Relaxed surfaces of GdY17FeGa5O36 (Cm)

Miller indices refer to the conventional cell with roughly a = 15.5 Å, b = 8.9 Å, c = 12.4 Å, beta = 109.8°. A slab's termination, or an adsorbate's site, needn't be the most stable one. Unless it was free, the lattice is the bulk crystal's, which may come from another functional.

A (11-1) slab (2 Fe, 10 Ga, 2 Gd, 72 O and 34 Y atoms, net moment 4 μB), relaxed in r2SCAN with the first 48 atoms held:
120
Lattice="8.9303 0 0 0.9151 12.9084 0 0 0 28.6806" pbc="T T F"
O 2.83 2.79 11.876
O 6.112 7.089 11.879
O 9.392 11.375 11.901
O 1.42 0.47 12.119
O 4.699 4.767 12.106
O 7.98 9.063 12.107
Y 0.682 2.578 12.279
Y 3.965 6.877 12.271
Y 7.241 11.173 12.279
O 7.364 2.954 12.854
O 1.714 7.258 12.854
O 4.996 11.557 12.855
Ga 6.411 1.391 13.007
Ga 0.762 5.697 13.004
Ga 4.047 9.993 13.01
O 4.649 1.525 13.608
O 7.931 5.829 13.606
O 2.288 10.128 13.611
Y 3.772 3.616 13.728
Y 7.064 7.915 13.737
Y 1.414 12.216 13.741
O 1.334 4.263 14.059
O 4.631 8.564 14.07
O 7.913 12.875 14.066
O 0.257 1.694 14.618
O 3.514 5.98 14.611
O 6.826 10.308 14.617
Y 7.922 3.867 14.948
Y 2.267 8.172 14.954
Y 5.549 12.463 14.951
O 5.666 4.156 15.057
O 8.961 8.463 15.075
O 3.304 12.752 15.081
Ga 1.783 1.505 15.676
Fe 5.075 5.836 15.668
Ga 8.355 10.119 15.677
O 3.024 2.846 15.814
O 6.368 7.183 15.837
O 9.613 11.449 15.831
Y 7.737 0.598 16.412
Y 2.076 4.91 16.405
Y 5.369 9.208 16.413
O 5.512 0.728 16.583
O 8.783 5.061 16.578
O 3.135 9.36 16.58
O 7.385 2.732 16.802
O 1.722 7.037 16.806
O 5.002 11.335 16.809
O 7.684 2.819 7.899
O 2.087 7.127 7.917
O 5.359 11.42 7.909
O 1.237 0.817 8.134
Y 3.31 0.344 8.192
Y 6.565 4.661 8.191
O 4.499 5.138 8.166
Y 0.926 8.946 8.191
O 7.788 9.436 8.167
Fe 0.468 2.452 8.623
Ga 3.749 6.746 8.664
Ga 7.024 11.04 8.652
O 8.193 12.407 8.949
O 1.684 3.801 8.982
O 4.947 8.087 8.978
O 4.295 1.691 9.472
O 7.581 5.992 9.465
O 1.943 10.268 9.463
Y 6.591 1.529 9.561
Y 0.95 5.822 9.572
Y 4.235 10.116 9.569
O 6.057 3.685 10.002
O 9.341 7.975 10.004
O 3.71 12.28 10.002
Y 3.779 3.893 10.11
Y 7.062 8.19 10.11
Gd 1.401 12.494 10.096
O 8.685 1.819 10.336
O 6.328 10.397 10.343
O 3.044 6.105 10.35
O 5.992 0.474 11.455
O 0.34 4.78 11.454
O 3.625 9.078 11.46
Y 3.6 0.663 11.627
Y 6.878 4.965 11.624
Y 1.23 9.256 11.631
Gd 5.109 2.908 17.06
Y 8.397 7.219 17.057
Y 2.752 11.51 17.063
O 1.023 0.857 17.233
O 4.284 5.18 17.227
O 7.592 9.481 17.235
O 1.579 3.81 18.338
O 4.861 8.123 18.344
O 8.145 12.422 18.349
Y 8.187 3.941 18.578
Y 2.535 8.24 18.575
Y 5.818 12.53 18.585
O 4.087 1.755 18.706
O 7.374 6.081 18.682
O 1.726 10.379 18.686
Y 1.861 1.721 19.122
Y 5.152 6.037 19.12
Y 8.435 10.334 19.121
O 5.919 3.862 19.233
O 9.206 8.159 19.222
O 3.554 12.453 19.22
O 8.646 1.878 19.71
O 3.003 6.176 19.704
O 6.285 10.478 19.716
Ga 7.665 0.371 20.029
Ga 2.019 4.671 20.018
Ga 5.297 8.975 20.028
O 5.917 0.667 20.529
Y 4.897 2.531 20.503
O 9.199 4.972 20.512
Y 8.181 6.837 20.489
O 3.548 9.269 20.523
Y 2.532 11.136 20.494
O 2.833 3.173 20.767
O 6.115 7.472 20.766
O 9.403 11.782 20.771

A (010) slab (3 Fe, 15 Ga, 3 Gd, 108 O and 51 Y atoms, net moment 6 μB), relaxed in r2SCAN:
180
Lattice="12.3526 0 0 5.2518 14.5992 0 0 0 30.2398" pbc="T T F"
O 1.055 0.066 8.54
O 10.5 1.666 8.534
O 11.029 4.925 8.54
O 8.13 6.517 8.544
O 8.64 9.797 8.562
O 5.733 11.402 8.592
Y 12.056 3.098 9.091
Y 8.941 4.588 9.095
Y 9.665 7.967 9.103
Y 6.543 9.47 9.122
Y 7.296 12.822 9.116
Y 16.572 14.332 9.079
O 15.446 12.362 9.245
O 7.83 2.574 9.314
O 1.967 2.733 9.315
O 5.459 7.433 9.31
O 11.937 7.597 9.325
O 9.568 12.461 9.325
Ga 1.649 1.086 10.102
Ga 9.328 1.816 10.088
Ga 11.623 5.945 10.095
Ga 6.952 6.674 10.096
Ga 9.253 10.817 10.115
Fe 4.521 11.564 10.197
O 9.662 0.117 10.715
O 12.768 4.639 10.712
O 7.275 4.966 10.709
O 10.398 9.507 10.721
O 4.932 9.792 10.742
O 8.036 14.378 10.723
O 12.246 1.332 10.758
O 10.217 3.338 10.761
O 9.874 6.175 10.764
O 7.851 8.194 10.769
O 7.5 11.046 10.782
O 5.5 13.119 10.767
Y 6.342 2.917 10.943
Y 2.602 4.109 10.95
Y 3.986 7.774 10.944
Gd 13.931 12.655 10.878
Y 12.578 8.968 10.96
Y 10.206 13.841 10.953
O 5.398 1.172 11.984
O 4.558 3.768 11.98
O 3.034 6.033 11.991
O 14.547 8.635 11.984
O 13.021 10.899 12.007
O 12.159 13.505 12
O 15.595 12.079 12.083
O 7.913 2.407 12.211
O 2.028 2.548 12.206
O 5.56 7.257 12.211
O 12.013 7.417 12.223
O 9.645 12.27 12.205
Y 12.131 3.067 12.429
Y 8.89 4.5 12.432
Y 9.756 7.937 12.437
Y 6.529 9.363 12.442
Y 7.398 12.798 12.444
Y 16.524 14.247 12.426
Y 7.202 0.67 13.379
Y 3.829 2.029 13.378
Y 4.846 5.529 13.374
Y 13.83 6.907 13.381
Y 14.833 10.392 13.372
Y 11.45 11.768 13.383
O 11.891 1.334 13.729
O 10.402 3.609 13.724
O 13.005 4.766 13.712
O 7.033 4.857 13.729
O 9.499 6.203 13.722
O 8.041 8.491 13.739
O 10.624 9.625 13.729
O 4.671 9.734 13.73
O 7.156 11.069 13.737
O 5.661 13.35 13.731
O 8.261 14.479 13.726
O 14.66 14.573 13.717
Y 1.077 0.429 15.12
O 5.326 0.785 15.12
Y 10.169 1.852 15.12
O 7.79 2.108 15.12
O 2.356 2.417 15.12
O 4.897 3.594 15.12
Ga 6.767 3.638 15.12
Fe 1.78 4.206 15.12
Gd 11.064 5.312 15.12
O 2.945 5.688 15.12
Y 7.789 6.725 15.12
O 5.418 6.978 15.12
O 12.352 7.359 15.12
Ga 4.407 8.511 15.12
O 14.894 8.482 15.12
Ga 11.754 9.093 15.12
Y 8.694 10.167 15.12
O 12.945 10.529 15.12
Y 5.44 11.585 15.12
O 15.405 11.846 15.12
O 9.96 12.202 15.12
O 12.518 13.328 15.12
Ga 14.38 13.373 15.12
Ga 9.386 13.947 15.12
O 11.891 1.334 16.51
O 10.402 3.609 16.516
O 13.005 4.766 16.527
O 7.033 4.857 16.511
O 9.499 6.203 16.517
O 8.041 8.491 16.5
O 10.624 9.625 16.511
O 4.671 9.734 16.51
O 7.156 11.069 16.503
O 5.661 13.35 16.509
O 8.261 14.479 16.514
O 14.66 14.573 16.523
Y 7.202 0.67 16.861
Y 3.829 2.029 16.861
Y 4.846 5.529 16.866
Y 13.83 6.907 16.859
Y 14.833 10.392 16.868
Y 11.45 11.768 16.857
Y 12.131 3.067 17.811
Y 8.89 4.5 17.808
Y 9.756 7.937 17.803
Y 6.529 9.363 17.798
Y 7.398 12.798 17.795
Y 16.524 14.247 17.813
O 7.913 2.407 18.028
O 2.028 2.548 18.034
O 5.56 7.257 18.029
O 12.013 7.417 18.017
O 9.645 12.27 18.035
O 3.034 6.033 18.249
O 13.021 10.899 18.233
O 15.595 12.079 18.157
O 12.159 13.505 18.24
O 5.398 1.172 18.256
O 4.558 3.768 18.26
O 14.547 8.635 18.256
Y 6.342 2.917 19.297
Y 2.602 4.109 19.29
Y 3.986 7.774 19.296
Y 12.578 8.968 19.28
Y 10.206 13.841 19.286
Gd 13.931 12.655 19.362
O 9.662 0.117 19.524
O 12.246 1.332 19.482
O 10.217 3.338 19.479
O 12.768 4.639 19.528
O 7.275 4.966 19.531
O 9.874 6.175 19.476
O 7.851 8.194 19.47
O 10.398 9.507 19.519
O 4.932 9.792 19.498
O 7.5 11.046 19.458
O 5.5 13.119 19.473
O 8.036 14.378 19.517
Fe 4.521 11.564 20.043
Ga 1.649 1.086 20.138
Ga 11.623 5.945 20.144
Ga 6.952 6.674 20.144
Ga 9.253 10.817 20.124
Ga 9.328 1.816 20.152
O 7.83 2.574 20.925
O 1.967 2.733 20.924
O 5.459 7.433 20.929
O 11.937 7.597 20.915
O 9.568 12.461 20.915
O 15.446 12.362 20.994
Y 12.056 3.098 21.148
Y 8.941 4.588 21.145
Y 9.665 7.967 21.137
Y 6.543 9.47 21.118
Y 7.296 12.822 21.124
Y 16.572 14.332 21.161
O 5.733 11.402 21.648
O 1.055 0.066 21.7
O 10.5 1.666 21.706
O 11.029 4.925 21.7
O 8.13 6.517 21.696
O 8.64 9.797 21.678

A (31-1) slab (3 Fe, 15 Ga, 3 Gd, 108 O and 51 Y atoms, net moment 8 μB), relaxed in r2SCAN with the first 72 atoms held:
180
Lattice="12.9408 0 0 6.2599 13.845 0 0 0 29.1535" pbc="T T F"
O 10.175 2.673 12.055
O 3.569 7.395 12.143
O 6.744 1.15 12.177
O 13.132 5.857 12.221
O 6.95 10.597 12.157
O 9.965 11.806 12.298
O 9.745 7.855 12.41
O 16.114 12.544 12.468
O 13.244 1.905 12.558
O 6.525 6.317 12.597
O 12.869 11.057 12.684
O 3.452 3.129 12.767
Ga 4.231 8.994 12.837
Y 10.916 9.717 12.831
Ga 7.469 4.745 12.948
Y 7.648 8.266 12.905
Y 4.344 5.475 13.068
Y 11.06 6.166 13.146
Y 14.294 7.579 13.114
Y 14.023 4.018 13.153
O 15.558 9.605 13.545
O 2.718 0.505 13.63
O 12.162 8.109 13.65
O 6.09 3.701 13.657
O 18.528 12.815 13.705
O 9.096 4.916 13.783
O 8.876 0.97 13.909
O 15.233 5.667 13.95
O 5.657 8.882 13.982
O 11.916 13.267 14.086
O 12.003 4.173 14.163
O 8.817 10.091 14.223
Ga 3.372 2.104 14.329
Y 10.046 2.834 14.322
Y 6.772 1.37 14.402
Ga 12.858 11.697 14.435
Y 0.496 0.696 14.596
Y 6.478 10.983 14.628
Y 9.744 12.438 14.557
Y 16.456 13.12 14.634
O 1.763 2.723 15.037
O 11.298 1.221 15.133
O 8.111 7.464 15.093
O 11.474 10.653 15.142
O 4.698 5.9 15.19
O 14.485 11.87 15.267
O 14.264 7.918 15.377
O 7.691 12.624 15.434
O 4.788 1.976 15.492
O 11.051 6.383 15.565
O 17.394 11.126 15.647
O 7.968 3.195 15.73
Fe 8.784 9.069 15.813
Y 15.428 9.785 15.801
Ga 11.996 4.813 15.915
Y 12.168 8.325 15.885
Y 8.88 5.541 16.039
Y 5.605 4.081 16.121
Y 15.57 6.225 16.117
Gd 5.874 7.651 16.071
O 7.15 9.695 16.508
O 7.225 0.572 16.596
O 10.607 3.774 16.61
O 3.72 8.172 16.63
O 10.107 12.878 16.674
O 13.621 4.983 16.751
O 13.401 1.031 16.863
O 6.829 5.721 16.921
O 10.219 8.927 17.011
O 16.441 13.339 17.05
O 3.584 4.234 17.137
O 13.368 10.151 17.219
O 6.659 0.214 7.718
O 12.858 0.764 7.835
O 9.45 12.716 7.844
O 15.898 13.045 8.033
O 2.645 3.84 8.116
O 12.555 10.27 8.418
Y 10.873 1.045 8.565
Ga 7.248 1.662 8.559
Y 13.929 2.625 8.572
Y 13.681 12.176 8.639
Y 4.397 0.569 8.749
Ga 16.734 11.642 8.745
Y 7.484 13.03 8.715
Y 10.422 11.005 8.828
O 8.887 2.048 9.142
O 5.544 11.617 9.131
O 5.778 2.442 9.16
O 2.25 1.063 9.271
O 8.51 5.81 9.326
O 11.959 7.293 9.282
O 15.482 10.482 9.27
O 11.76 3.169 9.383
O 5.189 7.865 9.417
O 11.562 12.579 9.586
Ga 2.942 4.661 9.71
O 14.967 6.282 9.681
Ga 12.589 8.952 9.74
O 8.312 10.885 9.678
Y 16.041 8.107 10.005
Y 6.308 9.636 10.051
Y 9.438 4.019 10.219
Y 12.829 5.473 10.157
Y 6.525 6.163 10.206
Y 9.815 7.409 10.223
O 11.115 0.337 10.54
O 10.925 9.513 10.516
O 14.454 3.633 10.645
O 4.546 4.846 10.681
O 7.633 8.059 10.685
O 14.027 12.742 10.685
O 4.335 0.907 10.956
O 10.719 5.569 11.01
O 14.027 8.844 10.955
O 7.42 13.152 11.047
O 7.441 4.083 11.202
O 17.31 10.056 11.307
Fe 11.841 2.153 11.367
Y 5.483 2.795 11.371
Ga 8.362 11.584 11.443
Y 2.247 1.303 11.513
Y 18.196 12.405 11.65
Gd 8.957 0.643 11.689
Y 14.867 10.884 11.711
Y 11.933 13.083 11.734
Ga 7.924 2.15 17.272
Y 1.636 2.893 17.306
Y 11.306 1.477 17.401
Ga 17.407 11.771 17.403
Y 4.978 0.797 17.567
Y 14.223 12.455 17.564
Y 8.023 13.13 17.625
Y 10.957 11.012 17.739
O 6.299 2.763 17.938
O 12.746 7.489 18.012
O 15.949 10.771 17.983
O 2.867 1.256 18.054
O 9.301 5.99 18.086
O 6.059 11.97 18.246
O 5.825 7.914 18.396
O 12.16 12.789 18.431
O 9.291 2.008 18.461
O 15.594 6.413 18.642
O 8.965 11.213 18.661
O 12.436 3.276 18.762
Y 16.689 8.42 18.813
Ga 13.264 9.115 18.823
Ga 3.624 4.826 18.941
Y 13.393 5.548 18.987
Y 10.436 7.707 19.046
Y 7.07 9.741 19.05
Y 7.232 6.236 19.077
Y 10.105 4.232 19.222
O 11.607 9.642 19.418
O 2.214 3.723 19.45
O 11.733 0.665 19.554
O 8.355 8.073 19.622
O 5.231 4.914 19.763
O 11.459 5.858 19.847
O 14.498 12.695 19.758
O 4.898 1.34 19.894
O 14.743 9.116 19.896
O 7.918 13.483 19.927
O 8.085 4.414 20.021
O 4.794 10.158 19.955
Y 6.448 3.039 20.133
Y 2.705 1.532 20.204
Fe 12.258 2.221 20.366
Y 15.793 11.025 20.373
Ga 8.938 11.917 20.446
Y 5.877 12.493 20.449
Gd 9.467 0.693 20.524
Y 12.312 13.395 20.53
O 10.666 2.707 20.876
O 7.421 11.004 20.921
O 7.41 1.251 21.077
O 13.714 1.965 21.22
O 10.441 12.569 21.15
O 16.814 12.707 21.312

A (001) slab (1 Fe, 5 Ga, 1 Gd, 36 O and 17 Y atoms, net moment 2 μB), relaxed in r2SCAN with the first 24 atoms held:
60
Lattice="8.8478 0 0 -4.4239 7.7575 0 0 0 27.0061" pbc="T T F"
O 3.006 1.184 11.558
O 5.842 1.184 11.558
O 0 1.57 11.587
Y 0 7.146 11.605
Y 4.424 2.905 11.944
O 3.031 4.898 11.864
O 5.817 4.898 11.864
Ga 4.424 6.128 12.003
O 0 4.778 12.087
Y 1.708 1.074 13.383
Y 7.14 1.074 13.383
O 4.424 7.221 13.479
O -1.393 7.001 13.587
O 1.393 7.001 13.587
O 2.993 2.817 13.73
O 5.855 2.817 13.73
Y -1.708 4.646 13.687
Y 1.708 4.646 13.687
O 0 2.821 14.139
Ga 0 7.099 14.823
O 2.993 4.974 15.439
O 5.855 4.974 15.439
Gd 4.424 3.154 15.48
O 0 5.341 15.454
O -1.404 5.089 7.725
O 1.404 5.089 7.725
Y 0 3.416 7.946
O 3.037 1.118 8.021
O 5.811 1.118 8.021
Y 0 6.811 8.108
O 0 1.285 8.392
Ga 4.424 2.154 8.366
O 4.424 3.637 9.372
Y -2.609 5.056 9.538
Y 2.609 5.056 9.538
Y 1.65 0.849 9.743
Y 7.197 0.849 9.743
O -1.403 3.257 9.814
O 1.403 3.257 9.814
O -1.384 6.796 9.875
O 1.384 6.796 9.875
O 4.424 6.718 10.178
Ga 0 3.306 11.025
O 1.406 0.909 15.794
O 7.442 0.909 15.794
Ga 0 2.149 15.906
O 4.424 0.796 15.963
Y 4.424 6.717 16.028
Y -1.622 4.918 17.177
Y 1.622 4.918 17.177
O 0 3.314 17.297
Y 2.807 0.503 17.589
Y 6.041 0.503 17.589
O 2.97 3.053 17.593
O 5.878 3.053 17.593
O -2.907 6.596 17.696
O 2.907 6.596 17.696
O 0 6.516 17.782
Fe 4.424 2.968 18.675
O 4.424 1.233 19.099
